Relaxed structures from a DFT study of the reaction H2* → 2 H* on Rh(111) precovered with 11.9 O per nm²

They can include metastable forms and reference structures, such as a clean host or a free molecule. Learned potentials proposed many of the starting structures, and made any amorphous part.

A slab (O12Rh64), relaxed in rev-vdW-DF2 with the first 32 atoms held:
76
Lattice="10.7803 0 0 -5.3901 9.336 0 0 0 22.5" pbc="T T F"
Rh 0 1.556 6
Rh 2.695 1.556 6
Rh 5.39 1.556 6
Rh 8.085 1.556 6
Rh -1.347 3.89 6
Rh 1.347 3.89 6
Rh 4.043 3.89 6
Rh 6.738 3.89 6
Rh -2.695 6.224 6
Rh 0 6.224 6
Rh 2.695 6.224 6
Rh 5.39 6.224 6
Rh -4.043 8.558 6
Rh -1.348 8.558 6
Rh 1.348 8.558 6
Rh 4.043 8.558 6
Rh 1.347 0.778 8.2
Rh 4.043 0.778 8.2
Rh 6.738 0.778 8.2
Rh 9.433 0.778 8.2
Rh 0 3.112 8.2
Rh 2.695 3.112 8.2
Rh 5.39 3.112 8.2
Rh 8.085 3.112 8.2
Rh -1.347 5.446 8.2
Rh 1.347 5.446 8.2
Rh 4.043 5.446 8.2
Rh 6.738 5.446 8.2
Rh -2.695 7.78 8.2
Rh 0 7.78 8.2
Rh 2.695 7.78 8.2
Rh 5.39 7.78 8.2
Rh 5.388 0.01 10.35
Rh 6.728 2.331 10.35
Rh -4.042 7.002 10.341
Rh 0.007 0.009 10.361
Rh 2.701 0.001 10.389
Rh 8.084 0.001 10.362
Rh -1.339 2.33 10.384
Rh 1.359 2.341 10.378
Rh 4.044 2.333 10.422
Rh 0.004 4.666 10.377
Rh 2.695 4.654 10.377
Rh 5.393 4.662 10.389
Rh 8.083 4.666 10.38
Rh -1.347 7.005 10.38
Rh 1.355 6.997 10.384
Rh 4.039 6.991 10.361
Rh 4.018 8.573 12.492
Rh -0.042 1.487 12.612
Rh 8.131 1.518 12.628
Rh 6.741 3.898 12.614
Rh -2.785 6.276 12.597
Rh 2.734 6.296 12.612
Rh 5.418 6.29 12.603
Rh -4.085 8.501 12.603
Rh 1.404 8.538 12.628
Rh -1.353 8.552 12.614
Rh -1.373 3.906 12.684
Rh 1.349 3.89 12.746
Rh -0.026 6.239 12.684
Rh 2.658 1.515 12.775
Rh 4.06 3.943 12.776
Rh 5.415 1.542 12.884
O -0.058 3.025 13.845
O 8.07 3.083 13.831
O -1.462 5.512 13.834
O 1.394 5.54 13.845
O 0.018 7.808 13.831
O 1.22 0.646 13.879
O 3.992 0.661 13.924
O 6.904 0.682 13.907
O 2.694 3.113 13.915
O 5.467 3.214 13.924
O 4.093 5.623 13.879
O 6.714 7.016 13.939
